Relaxed structures: amorphous SiO2/HfO2 with an oxide layer of 50% Pa and 50% Ti

Each slab has the added oxide between SiO2 below and HfO2 above. Learned potentials melted, quenched and relaxed it. DFT then relaxed only its middle, for up to 12 steps.

A slab (Hf24O114Pa4Si24Ti4), relaxed in r2SCAN:
170
Lattice="10.5 0 0 0 10.5 0 0 0 29" pbc="T T F"
O 4.544 0.043 5.337
O 7.251 0.693 5.253
O 0.292 7.362 5.284
O 1.915 9.595 5.409
O 9.718 9.804 5.369
O 3.735 7.748 5.478
O 5.562 2.706 5.727
O 0.119 4.393 5.702
Si 5.759 1.071 5.89
Si 0.486 8.895 5.853
Si 3.477 9.357 5.859
Si 8.717 0.44 5.985
O 9.642 1.796 5.983
O 4.323 5.068 5.983
Si 0.344 5.976 6.18
Si 3.5 6.407 6.44
Si 5.507 4.121 6.599
Si 10.071 3.192 6.696
O 6.832 5.11 6.73
O 1.92 6.02 6.658
O 9.479 6.137 7.11
O 5.866 0.78 7.486
O 8.721 3.647 7.46
O 0.529 8.757 7.487
O 3.595 9.379 7.487
O 8.28 10.356 7.456
Si 8.234 5.179 7.597
O 0.654 3.058 7.912
O 4.152 6.838 7.867
O 6.113 8.684 7.873
O 5.189 3.599 8.107
Si 6.819 10.139 8.14
Si 4.563 8.34 8.291
O 0.574 0.648 8.483
O 2.911 2.222 8.901
Si 0.458 9.596 8.86
Si 1.282 2.037 8.965
O 7.828 5.501 9.101
Si 4.293 3.004 9.309
O 1.843 9.368 9.735
O 6.635 10.349 9.746
O 9.689 9.322 9.79
O 4.231 8.342 9.87
O 5.299 2.048 10.1
O 3.986 4.216 10.331
O 0.783 2.36 10.467
Si 7.575 6.02 10.587
O 8.273 7.457 10.693
Si 3.141 9.225 10.688
Si 5.609 0.636 10.759
O 5.962 6.01 10.916
O 4.139 10.478 11.089
Si 9.22 8.651 11.204
Si 4.681 5.134 11.452
O 9.119 1.462 11.787
Si 0.229 1.724 11.838
O 8.177 5.117 11.769
O 3.508 6.108 11.958
O 1.054 0.358 12.12
O 6.433 0.893 12.136
O 0.057 8.385 12.088
O 2.533 8.654 12.108
O 8.252 9.582 12.086
Si 7.979 0.585 12.564
O 5.271 4.295 12.774
Si 1.154 9.426 12.901
O 0.448 2.744 13.077
O 3.669 1.979 13.646
O 8.002 3.335 13.606
O 8.199 7.31 13.559
Pa 7.26 5.366 13.672
Pa 3.033 6.838 13.867
O 5.265 7.075 13.871
O 8.1 0.755 14.171
O 0.097 9.579 14.248
O 2.428 9.713 14.222
O 1.068 6.936 14.291
Ti 4.463 3.427 14.415
O 3.234 4.792 14.417
Ti 4.115 0.49 14.633
Pa 9.657 3.066 14.692
O 9.086 5.211 14.84
O 5.556 9.707 14.938
Pa 9.489 7.728 15.055
O 5.372 1.644 15.432
O 6.133 4.17 15.383
Ti 5.627 7.892 15.482
O 0.837 3.899 15.774
O 6.961 6.661 15.831
Ti 1.268 10.127 15.792
Hf 7.156 0.378 15.941
O 0.292 1.2 15.912
O 7.965 9.064 15.937
O 3.873 7.293 15.982
O 3.156 0.533 16.182
O 3.631 3.288 16.248
O 7.962 2.383 16.262
O 0.423 8.517 16.479
Si 2.169 3.858 16.626
Si 6.891 3.54 16.687
O 9.202 6.785 17.344
O 5.726 0.297 17.625
O 7.837 4.561 17.571
O 2.19 5.22 17.61
O 5.613 8.106 17.59
Hf 4.159 1.685 17.654
O 5.793 2.955 17.738
O 8.949 0.453 17.807
O 1.969 2.685 17.826
O 1.49 10.44 17.785
Hf 7.231 6.741 17.889
Hf 0.184 1.458 18.026
O 5.463 5.584 18.02
Hf 3.953 6.959 18.116
O 2.196 7.906 18.146
Hf 0.421 7.064 18.236
O 10.455 3.208 19.125
O 7.503 8.428 19.106
Hf 5.7 9.613 19.243
O 3.834 3.118 19.371
Hf 2.173 9.511 19.406
Hf 8.915 9.807 19.433
O 3.75 0.445 19.456
Hf 2.039 4.187 19.451
Hf 5.543 4.185 19.454
Hf 8.737 4.225 19.473
O 0.089 8.506 19.48
O 4.04 8.419 19.596
O 0.379 5.688 19.756
O 3.592 5.659 19.829
O 7.366 5.806 19.823
O 0.254 0.552 19.881
O 7.25 3.146 19.894
O 7.222 0.329 19.961
O 2.012 4.595 21.504
O 5.512 4.593 21.502
O 9.009 4.596 21.505
O 2.013 9.846 21.501
O 5.51 9.842 21.503
O 9.009 9.845 21.5
O 2.012 1.872 21.697
O 5.511 1.869 21.698
O 9.01 1.871 21.696
O 2.01 7.12 21.695
O 5.511 7.118 21.697
O 9.01 7.12 21.697
Hf 0.261 0.758 21.984
Hf 3.76 0.755 21.988
Hf 7.26 0.755 21.988
Hf 0.26 6.006 21.988
Hf 3.76 6.004 21.986
Hf 7.26 6.004 21.988
Hf 2.012 3.34 23.088
Hf 5.512 3.339 23.086
Hf 9.011 3.34 23.088
Hf 2.012 8.591 23.084
Hf 5.511 8.588 23.086
Hf 9.011 8.591 23.084
O 0.261 2.192 23.512
O 3.761 2.191 23.515
O 7.261 2.19 23.514
O 0.261 4.634 23.461
O 3.762 4.631 23.459
O 7.258 4.631 23.46
O 0.261 7.443 23.512
O 3.76 7.44 23.511
O 7.261 7.44 23.513
O 0.26 9.884 23.454
O 3.76 9.881 23.46
O 7.261 9.882 23.459

A slab (Hf24O114Pa4Si24Ti4), relaxed in r2SCAN:
170
Lattice="10.5 0 0 0 10.5 0 0 0 29" pbc="T T F"
O 6.674 5.241 5.07
O 9.338 4.465 5.211
O 5.724 2.921 5.314
O 8.583 6.984 5.3
O 5.652 0.36 5.444
O 3.814 4.537 5.525
O 0.122 8.522 5.542
O 7.84 9.416 5.538
O 0.932 2.723 5.587
Si 8.158 5.497 5.7
O 5.369 8.294 5.69
O 1.144 0.239 5.785
Si 5.435 4.437 5.769
O 3.397 1.702 5.877
O 3.029 6.829 5.906
Si 9.041 8.372 5.956
Si 5.002 1.686 6.06
Si 6.322 9.556 6.104
Si 0.051 3.935 6.165
Si 1.845 1.586 6.287
O 1.177 5.092 6.387
O 2.973 9.179 6.431
Si 1.333 9.261 6.388
Si 2.759 5.348 6.488
Si 4.019 7.942 6.522
O 5.596 4.886 7.331
O 8.157 5.403 7.327
O 5.412 1.902 7.605
O 9.838 3.473 7.559
O 8.956 8.503 7.578
O 6.14 9.698 7.722
O 1.737 1.59 7.907
O 0.969 8.95 7.945
O 4.577 7.365 7.958
O 3.217 5.222 8.07
Si 8.679 4.283 8.378
Si 4.744 5.787 8.384
O 9.903 0.354 8.64
Si 9.995 9.21 8.59
O 7.448 3.324 8.836
Si 6.166 2.339 8.969
Si 0.713 1.264 9.138
Si 5.584 10.026 9.168
O 3.977 10.259 9.219
O 9.271 5.283 9.557
O 6.395 0.866 9.704
O 5.107 3.19 9.821
O 0.183 2.587 9.921
O 5.251 6.011 9.886
O 9.864 8.153 9.854
O 1.607 0.406 10.218
O 7.566 7.021 10.267
O 5.809 8.841 10.262
Si 9.146 6.735 10.413
O 2.575 3.198 10.463
Si 3.139 0.053 10.595
Si 6.052 7.24 10.613
Si 4.043 2.901 10.999
Si 1.075 3.436 11.005
O 0.959 5.031 11.146
O 4.016 1.285 11.291
O 3.301 9.488 11.775
O 9.501 6.575 11.98
O 5.583 7.177 12.139
O 4.451 3.723 12.29
O 0.744 2.787 12.454
O 1.327 7.767 12.593
O 7.675 9.557 12.551
Ti 0.771 5.987 12.688
Pa 5.828 10.319 12.684
O 6.419 1.765 12.751
O 7.514 4.644 13.255
Hf 5.953 3.558 13.531
O 2.223 5.547 13.672
Si 5.579 6.936 13.741
Pa 2.098 9.178 13.777
O 10.148 4.723 13.94
O 10.333 9.818 13.904
Si 0.239 3.185 13.95
O 4.266 0.199 14.056
O 7.125 7.292 14.155
O 5.138 5.461 14.293
O 4.328 7.823 14.285
Ti 8.428 5.757 14.417
Hf 8.527 8.983 14.358
O 9.71 2.049 14.511
O 6.633 9.977 14.82
O 1.493 3.022 14.949
O 9.57 7.268 14.973
O 1.784 0.112 15.189
O 5.612 2.517 15.281
Hf 3.284 6.094 15.304
Ti 10.473 0.626 15.43
O 1.926 7.722 15.4
Hf 5.167 0.321 15.876
O 7.747 5.426 15.987
O 9.015 10.071 16.054
O 3.743 4.221 16.19
O 1.669 5.298 16.457
Si 4.824 3.12 16.553
Hf 0.512 6.948 16.686
Hf 1.911 3.257 16.821
O 0.646 1.524 17.038
O 3.798 1.91 17.024
O 4.215 6.857 17.073
O 4.453 9.68 17.272
O 6.433 1.04 17.437
O 6.85 8.054 17.432
O 9.923 5.489 17.527
O 5.776 3.645 17.713
Hf 7.976 6.339 17.835
O 9.38 8.063 17.763
Hf 7.936 9.725 18.032
O 8.803 1.14 18.114
Ti 7.546 2.543 18.436
O 8.102 4.276 18.416
O 1.387 7.434 18.378
Pa 4.841 7.913 18.623
O 1.004 3.315 18.736
Hf 0.078 1.354 19.043
O 6.314 6.112 19.047
Pa 4.855 0.879 19.22
O 0.918 10.118 19.243
Hf 9.952 4.534 19.322
O 6.248 9.741 19.291
Hf 5.07 4.57 19.487
Hf 0.053 8.361 19.474
O 6.453 2.427 19.805
O 3.849 2.806 19.773
O 3.827 6.068 19.77
O 9.158 6.369 19.833
O 8.878 9.603 19.801
O 3.733 9.744 19.829
O 9.167 2.724 19.894
O 5.002 0.989 21.491
O 10.253 0.997 21.496
O 4.996 4.492 21.486
O 10.247 4.506 21.493
O 5.003 7.987 21.494
O 10.255 8.011 21.503
O 2.472 0.995 21.688
O 7.722 0.996 21.692
O 2.467 4.495 21.679
O 7.719 4.501 21.686
O 2.473 7.998 21.691
O 7.725 8 21.698
Hf 3.583 2.746 21.968
Hf 8.832 2.75 21.973
Hf 3.587 6.244 21.97
Hf 8.837 6.25 21.982
Hf 3.588 9.746 21.975
Hf 8.841 9.75 21.987
Hf 0.999 0.999 23.081
Hf 6.248 0.993 23.079
Hf 0.999 4.499 23.076
Hf 6.245 4.494 23.074
Hf 1.005 8 23.086
Hf 6.25 7.993 23.083
O 4.947 2.745 23.445
O 10.198 2.758 23.447
O 4.952 6.238 23.448
O 2.142 2.749 23.498
O 7.39 2.747 23.498
O 2.149 6.245 23.497
O 7.394 6.243 23.507
O 10.206 6.254 23.456
O 4.953 9.742 23.452
O 7.394 9.747 23.509
O 2.148 9.751 23.503
O 10.204 9.758 23.467

A slab (Hf24O114Pa4Si24Ti4), relaxed in r2SCAN:
170
Lattice="10.5 0 0 0 10.5 0 0 0 29" pbc="T T F"
O 9.456 5.36 5.061
O 6.75 5.894 5.082
O 4.896 7.964 5.057
O 4.37 0.25 5.357
O 1.628 4.806 5.443
O 0.571 7.324 5.357
O 4.18 5.397 5.515
O 2.514 9.02 5.458
Si 5.356 6.507 5.676
O 6.089 2.103 5.824
O 3.513 2.834 5.802
Si 0.357 5.767 5.796
Si 4.083 9.208 5.781
O 0.042 10.028 5.811
Si 8.049 5.33 5.888
Si 1.043 8.726 6.018
Si 3.06 4.377 6.116
Si 4.574 1.642 6.175
O 7.927 3.803 6.396
O 8.487 1.21 6.593
Si 7.349 2.369 6.804
Si 9.803 0.37 7.015
O 8.207 6.273 7.208
O 5.62 6.753 7.258
O 0.142 5.611 7.417
O 4.476 9.098 7.362
O 1.114 8.47 7.61
O 0.369 1.413 7.72
O 2.906 4.525 7.739
O 4.504 1.344 7.78
O 9.441 9.755 8.144
Si 4.758 7.742 8.196
O 6.78 2.412 8.341
Si 9.351 6.058 8.322
O 3.315 7.041 8.362
Si 0.017 8.71 8.768
Si 5.442 1.698 9.009
Si 3.033 5.536 8.986
O 9.758 7.392 9.192
Si 0.454 1.043 9.361
O 9.044 5.022 9.526
O 5.605 8.198 9.519
O 0.784 9.926 9.696
O 5.404 0.323 9.849
O 1.687 5.085 9.799
O 1.448 2.203 9.899
O 4.711 2.787 9.877
O 4.239 5.275 10.062
O 7.722 9.93 10.133
O 9.609 1.268 10.29
Si 6.165 9.496 10.344
Si 1.514 3.668 10.637
Si 4.344 3.898 10.95
Si 8.317 0.64 11.055
Si 9.348 4.877 11.136
O 7.237 1.834 11.329
O 0.112 3.895 11.388
O 2.867 3.531 11.518
O 8.045 4.269 11.823
O 9.645 6.286 11.848
O 2.678 10.345 11.949
O 6.034 9.311 11.955
O 5.505 3.835 12.054
Si 6.978 3.16 12.264
O 0.342 8.579 12.254
O 8.718 10.451 12.477
Pa 0.754 0.039 12.909
Si 10.151 7.314 12.975
Pa 4.184 9.839 13.353
O 0.223 1.939 13.498
O 3.05 5.239 13.479
O 3.062 7.973 13.515
Ti 7.58 9.246 13.618
O 7.104 2.794 13.816
O 8.825 7.879 13.789
O 0.791 6.671 13.947
Si 2.414 6.634 14.076
O 2.422 0.409 14.285
O 5.369 0.739 14.303
O 5.987 8.648 14.385
O 9.738 4.312 14.986
Si 3.221 4.543 14.975
O 0.268 9.837 14.986
Ti 0.31 2.911 15.068
O 7.923 10.052 15.18
Ti 6.087 2.654 15.331
O 2.011 3.563 15.33
O 4.636 3.829 15.258
O 2.895 6.123 15.631
O 3.865 9.423 15.713
Ti 2.194 10.203 15.989
Hf 5.901 9.765 16.146
O 7.217 3.594 16.406
O 9.531 6.839 16.387
O 10.192 2.01 16.512
Hf 8.79 4.916 16.637
Pa 9.48 8.821 16.557
O 6.044 1.271 16.665
O 2.696 1.174 16.822
O 1.365 8.633 16.872
O 7.305 8.346 16.983
O 1.517 5.333 17.918
O 5.143 9.041 17.949
Pa 2.442 7.115 18.017
O 7.631 5.822 18.116
O 8.134 0.515 18.174
O 9.609 4.092 18.205
O 4.583 6.259 18.349
O 0.84 0.342 18.36
Hf 9.811 1.86 18.479
Hf 6.309 7.299 18.499
Hf 6.479 1.835 18.61
Hf 2.576 1.706 18.737
O 4.554 1.098 18.809
O 9.445 8.815 18.797
O 3.224 3.521 19.16
O 6.011 3.654 19.188
O 0.923 7.513 19.338
O 2.97 8.784 19.392
O 0.856 2.707 19.489
O 8.215 2.616 19.565
Hf 0.989 4.691 19.731
Hf 7.997 4.607 19.767
Hf 4.517 4.827 19.84
Hf 0.972 9.487 19.837
Hf 4.638 9.858 19.785
Hf 8.112 9.84 19.874
O 6.478 8.566 20.019
O 6.432 0.607 20.303
O 2.72 5.797 20.332
O 6.35 5.885 20.348
O 9.806 0.394 20.386
O 2.677 0.479 20.368
O 9.746 5.51 20.376
O 1.044 4.555 21.985
O 4.551 4.556 21.987
O 8.044 4.552 21.988
O 1.044 9.805 21.985
O 4.553 9.805 21.986
O 8.044 9.803 21.989
O 1.043 1.828 22.177
O 4.546 1.83 22.179
O 8.043 1.828 22.185
O 1.045 7.079 22.177
O 4.548 7.08 22.18
O 8.046 7.079 22.183
Hf 2.795 0.716 22.468
Hf 6.294 0.712 22.474
Hf 9.793 0.713 22.471
Hf 2.796 5.966 22.469
Hf 6.296 5.963 22.473
Hf 9.794 5.964 22.47
Hf 1.045 3.299 23.567
Hf 4.545 3.299 23.569
Hf 8.044 3.299 23.572
Hf 1.047 8.549 23.567
Hf 4.549 8.549 23.569
Hf 8.047 8.548 23.572
O 2.794 4.592 23.938
O 6.295 4.59 23.946
O 9.793 4.591 23.943
O 2.796 9.842 23.937
O 6.296 9.839 23.948
O 9.795 9.841 23.944
O 6.292 2.149 23.999
O 2.793 2.152 23.993
O 9.796 2.151 23.996
O 2.796 7.402 23.994
O 6.297 7.398 23.998
O 9.798 7.401 23.995

A slab (Hf24O114Pa4Si24Ti4), relaxed in r2SCAN:
170
Lattice="10.5 0 0 0 10.5 0 0 0 29" pbc="T T F"
O 3.771 7.743 5.047
O 9.585 5.311 5.151
O 9.933 0.17 5.325
O 9.465 2.635 5.274
O 1.26 6.575 5.324
O 5.697 9.625 5.328
O 1.648 9.165 5.425
O 7.476 1.032 5.688
Si 2.315 7.725 5.743
O 9.752 8.157 5.704
O 6.062 6.858 5.818
Si 5.131 8.196 5.834
Si 10.224 6.617 5.889
Si 9.016 1.282 6.041
O 4.958 1.707 6.024
Si 0.182 9.459 6.041
Si 9.757 3.975 6.079
Si 6.038 0.501 6.15
O 5.662 4.224 6.392
O 0.708 3.971 6.796
Si 4.71 3.021 6.962
O 3.136 3.356 6.99
Si 5.891 5.716 6.992
O 8.655 4.036 7.267
O 2.402 7.455 7.353
O 4.741 8.423 7.405
O 9.818 6.382 7.46
O 0.458 9.829 7.617
O 6.136 0.165 7.71
O 9.345 1.273 7.662
Si 1.774 3.389 7.861
O 4.539 5.926 7.884
O 7.151 5.95 7.981
Si 8.667 5.42 8.101
Si 3.788 7.325 8.16
O 1.317 1.88 8.292
Si 0.189 0.711 8.451
O 5.104 2.772 8.507
O 1.9 4.373 9.111
Si 5.724 10.339 9.268
O 9.214 5.254 9.604
O 4.157 9.926 9.562
O 3.569 7.434 9.735
O 6.731 9.14 9.801
O 10.466 0.399 10.016
Si 5.003 2.592 10.099
O 5.803 1.171 10.249
O 3.406 2.766 10.503
Si 2.195 3.862 10.61
O 9.196 8.765 10.733
Ti 3.342 8.873 10.824
O 7.627 6.701 10.945
Si 7.639 8.348 10.905
O 1.518 9.007 10.913
O 5.745 3.728 11.046
Si 8.878 5.66 11.121
Si 0.021 9.649 11.067
O 0.811 3.239 11.17
O 2.533 5.212 11.436
O 8.843 4.193 11.854
O 9.98 6.418 12.098
Si 10.195 3.408 12.336
O 3.933 7.446 12.255
O 6.943 8.682 12.34
O 4.348 9.847 12.263
Si 5.413 3.778 12.647
Si 3.209 6.027 12.64
O 10.375 10.036 12.639
O 9.763 1.989 12.948
O 4.619 2.385 12.876
O 1.828 1.259 13.082
O 4.389 5.017 13.149
Ti 5.399 8.55 13.208
Si 0.304 0.856 13.473
O 0.427 4.218 13.553
O 6.532 4.111 13.741
Ti 0.056 5.996 13.767
O 2.108 6.358 13.809
Pa 3.735 0.807 13.917
O 2.802 9.473 14.426
O 5.487 7.168 14.506
O 5.745 9.842 14.596
O 0.149 7.59 14.897
O 9.156 5.559 14.988
O 0.182 0.719 15.102
Hf 5.556 5.152 15.21
O 5.196 1.754 15.36
O 7.974 2.009 15.376
O 7.92 8.252 15.376
Ti 6.627 0.887 15.658
O 2.53 1.648 15.711
Pa 2.097 7.941 15.718
O 3.946 4.272 15.789
Hf 6.187 8.357 16.229
Si 1.258 0.777 16.349
Hf 8.825 3.69 16.253
Hf 9.201 7.11 16.355
O 6.972 4.464 16.503
O 0.507 4.367 16.628
O 3.927 8.247 16.562
Hf 2.315 3.569 16.684
O 1.477 9.773 16.869
O 5.628 6.52 16.985
O 2.455 6.115 17.059
O 6.309 10.201 17.193
O 1.003 1.856 17.544
O 0.346 7.461 17.555
O 9.001 5.46 17.734
O 8.749 2.565 17.818
O 7.721 7.678 17.837
O 4.807 1.795 18.18
Hf 3.902 6.911 18.296
Hf 6.949 5.693 18.391
O 2.4 3.829 18.65
Hf 0.647 5.56 18.554
O 4.868 5.268 18.965
O 4.251 8.791 19.023
Hf 5.422 10.431 19.043
O 1.787 0.104 19.413
O 9.763 9.463 19.37
O 7.026 3.99 19.481
O 2.272 6.741 19.534
Pa 1.116 8.766 19.52
Hf 1.37 2.166 19.587
O 10.419 3.956 19.6
Hf 8.722 2.872 19.72
Pa 4.937 3.155 19.656
Hf 8.238 8.227 19.805
O 6.873 9.553 19.921
O 10.153 6.893 20.077
O 6.412 1.572 20.192
O 6.948 6.651 20.159
O 10.081 1.482 20.279
O 3.251 1.857 20.308
O 1.385 2.781 21.873
O 4.89 2.78 21.867
O 8.389 2.782 21.87
O 1.39 8.032 21.883
O 4.891 8.033 21.883
O 8.393 8.035 21.884
O 1.389 0.254 22.07
O 4.889 0.253 22.07
O 8.389 0.254 22.077
O 1.391 5.506 22.071
O 4.891 5.507 22.066
O 8.39 5.509 22.072
Hf 3.139 1.371 22.353
Hf 6.639 1.369 22.355
Hf 10.138 1.372 22.359
Hf 3.141 6.623 22.364
Hf 6.64 6.624 22.363
Hf 10.141 6.625 22.365
Hf 1.389 4.035 23.457
Hf 4.889 4.034 23.451
Hf 8.388 4.033 23.455
Hf 1.389 9.288 23.466
Hf 4.889 9.288 23.466
Hf 8.389 9.286 23.47
O 3.14 2.742 23.822
O 6.638 2.74 23.824
O 10.136 2.741 23.83
O 3.139 7.994 23.837
O 6.641 7.992 23.839
O 10.142 7.994 23.84
O 3.141 5.182 23.885
O 6.637 5.181 23.884
O 10.139 5.182 23.885
O 3.139 10.438 23.887
O 6.636 10.435 23.891
O 10.14 10.437 23.891

A slab (Hf24O114Pa4Si24Ti4), relaxed in r2SCAN:
170
Lattice="10.5 0 0 0 10.5 0 0 0 29" pbc="T T F"
O 0.125 0.099 5.077
O 0.422 7.996 5.134
O 2.744 9.601 5.283
O 8.546 9.056 5.38
O 8.246 1.367 5.501
Si 1.164 9.407 5.542
O 8.871 6.288 5.644
O 7.656 3.997 5.685
Si 9.131 0.048 5.783
Si 9.46 7.758 5.864
O 4.395 0.877 6.233
O 6.388 6.367 6.22
O 4.925 8.612 6.298
Si 7.702 5.45 6.42
Si 7.792 2.586 6.49
Si 3.871 9.848 6.468
O 3.899 6.18 6.941
O 3.931 3.467 7.044
Si 5.206 7.167 6.981
O 6.352 2.299 7.144
O 1.158 9.436 7.154
Si 4.771 2.083 7.276
O 9.299 10.493 7.413
O 9.624 7.905 7.5
O 8.867 2.793 7.702
Si 3.706 4.853 7.876
O 7.91 5.144 8.025
Si 10.282 9.322 7.96
O 3.472 9.816 8.056
O 5.641 7.363 8.546
O 2.251 5.004 8.575
O 4.45 1.598 8.79
Si 8.786 3.986 8.813
O 10.227 4.674 8.92
O 4.712 4.757 9.209
Si 3.884 0.198 9.336
Si 1.15 4.366 9.569
O 0.084 9.307 9.555
Si 5.902 8.398 9.73
O 1.248 2.76 9.857
O 7.433 8.918 9.884
O 5.065 9.785 9.914
O 8.362 3.466 10.255
O 2.773 0.647 10.412
O 7.515 0.966 10.57
Si 4.744 4.116 10.718
Si 2.291 2.121 10.943
O 5.953 3.08 10.903
O 3.444 3.236 10.976
O 1.255 5.149 10.971
Si 7.413 2.482 11.113
O 5.468 7.621 11.064
Si 10.441 8.889 11.126
Si 7.678 9.962 11.129
O 10.225 7.281 11.294
O 9.152 9.691 11.701
O 4.812 5.194 11.956
Si 0.367 5.977 12.015
O 1.162 9.281 12.111
O 6.596 9.645 12.318
Si 5.391 8.556 12.395
O 1.753 1.985 12.451
O 7.846 2.433 12.657
O 9.712 5.035 12.654
O 3.955 9.159 12.699
O 7.229 5.233 12.848
Si 5.746 5.749 13.136
O 1.323 6.334 13.263
O 5.705 7.357 13.464
Si 8.559 5.147 13.761
Pa 2.212 9.356 13.95
O 3.491 0.716 14.225
O 3.192 3.865 14.213
Ti 2.134 2.162 14.259
Si 7.683 2.354 14.263
O 3.138 7.342 14.496
O 0.966 0.646 14.659
O 6.115 2.397 14.71
O 0.872 3.642 14.749
O 8.488 3.788 14.734
Ti 1.863 5.308 14.719
O 5.431 5.379 14.7
O 8.652 6.438 14.741
O 8.39 1.034 14.84
O 0.415 8.711 15.301
O 5.714 9.111 15.329
Pa 4.658 7.394 15.824
Hf 9.837 0.154 15.899
O 0.444 5.812 15.872
Ti 9.71 7.443 15.899
Pa 4.916 0.431 15.99
Pa 4.643 3.752 15.977
O 2.934 2.182 16.149
O 8.557 8.908 16.092
O 3.281 9.252 16.12
O 3.134 5.517 16.227
Ti 10.288 3.784 16.337
O 10.129 2.088 16.525
O 5.279 2.129 17.151
O 6.054 4.593 17.401
O 6.266 10.378 17.609
O 1.113 3.879 17.73
O 9.003 4.268 17.708
O 6.47 7.348 17.701
O 9.085 0.089 17.846
O 1.211 0.279 17.766
O 9.1 7.169 17.801
O 3.841 7.37 17.894
O 1.31 7.404 17.956
O 3.737 0.328 18.068
O 3.593 3.863 18.124
Hf 7.73 9.063 18.107
Hf 2.446 2.041 18.185
Hf 2.375 5.62 18.282
Hf 7.604 5.649 18.254
Hf 2.408 9.138 18.267
Hf 10.277 0.435 19.432
Hf 10.153 3.778 19.448
Hf 5.263 0.457 19.471
Hf 5.147 3.764 19.48
Hf 5.122 7.39 19.517
Hf 10.374 7.362 19.491
O 0.981 2.132 19.565
O 6.25 2.16 19.642
O 0.883 5.536 19.657
O 6.221 5.585 19.737
O 6.257 9.084 19.694
O 0.928 9.158 19.709
O 8.894 8.966 19.841
O 3.704 2.077 19.889
O 9.037 2.115 19.928
O 8.86 5.6 19.912
O 3.634 5.717 19.885
O 3.656 8.996 19.891
O 4.811 0.339 21.555
O 10.063 0.341 21.567
O 4.811 3.846 21.56
O 10.062 3.843 21.568
O 4.81 7.339 21.557
O 10.063 7.337 21.567
O 2.281 3.843 21.748
O 2.284 0.339 21.753
O 7.535 0.34 21.757
O 7.536 3.841 21.757
O 2.281 7.337 21.753
O 7.535 7.341 21.76
Hf 3.4 2.092 22.035
Hf 8.653 2.09 22.048
Hf 3.401 5.59 22.04
Hf 3.399 9.088 22.037
Hf 8.651 9.091 22.049
Hf 8.653 5.592 22.051
Hf 0.818 0.339 23.148
Hf 6.061 0.339 23.142
Hf 0.819 3.839 23.149
Hf 6.065 3.841 23.145
Hf 6.06 7.34 23.146
Hf 0.816 7.338 23.151
O 4.768 2.091 23.509
O 10.023 2.09 23.522
O 4.767 5.599 23.518
O 10.02 5.596 23.528
O 4.768 9.092 23.51
O 10.024 9.092 23.521
O 1.966 2.092 23.564
O 7.209 2.09 23.569
O 1.965 5.585 23.571
O 7.209 5.589 23.573
O 1.966 9.087 23.57
O 7.21 9.091 23.573
